Trigonal BaPb2Sc4O9 from first principles

BaPb2Sc4O9 was modelled from Ba3Sc4O9 (R-3m; itself a constructed crystal) by replacing 66.7% of the Ba by Pb in an ordered pattern.

Method
We optimised the atoms and lattice with plane-wave HSE06 in VASP, keeping the symmetry. For comparison we relaxed it with r2SCAN (VASP) and the machine-learned potential MACE-MPA-0+D3(BJ).

Computing times, on virtual CPUs of a shared Intel Xeon server
Method | k-points | One run
HSE06 (VASP) | 2×2×2 | 6.5 min on 12 CPUs
r2SCAN (VASP) | 5×5×5 | 3.5 min on 4 CPUs
mBJ (VASP) | 5×5×5 | 7.7 min on 2 CPUs
MACE-MPA-0+D3(BJ) | n/a | under 1 s on 1 CPU
One run is the wall time to compute the 16-atom cell from scratch, at fixed geometry with those k-points, plus any analysis of its bands, orbitals and charges, which differs between methods. Semilocal runs correct the energies, forces and stresses of HSE06 (VASP) for a coarse k-mesh, and a single run's time leaves them out.

Spin-orbit coupling is left out of the properties listed below, though the crystal holds Pb. The HSE06 k-mesh is coarse, which can put its gap about 0.1 eV off.

Properties
Property | Method and value
Band gap (eV) | HSE06 gives 3.38, r2SCAN gives 2.53
Formation energy (eV/atom) | HSE06 gives −2.921, r2SCAN gives −3.073, MACE-MPA-0+D3(BJ) gives −3.007
Volume per atom (Å³) | HSE06 gives 14.14, r2SCAN gives 14.19, MACE-MPA-0+D3(BJ) gives 14.23
Harmonic-mean electron mass (m_e) | r2SCAN gives 0.370

In HSE06 the gap is indirect.

Stability
At 0 K, MACE-MPA-0+D3(BJ) finds it unstable, with imaginary vibration at the zone centre (down to 113i cm⁻¹).

Structure
The crystal is trigonal (R-3m). Its primitive cell in extended XYZ format, in Å:
16
Lattice="2.8838 4.9949 0 -2.8838 4.9949 0 0 -3.3299 7.8513" pbc="T T T"
O 0 4.995 0
O -1.442 2.497 0
O 1.442 2.497 0
O 1.4 5.851 2.572
O -1.4 0.809 5.279
O 0 8.277 2.572
O 0 -1.617 5.279
O -1.4 5.851 2.572
O 1.4 0.809 5.279
Sc 0 0 3.681
Sc 0 6.66 4.171
Sc 0 0 6.567
Sc 0 6.66 1.284
Ba 0 0 0
Pb 0 3.33 1.879
Pb 0 3.33 5.973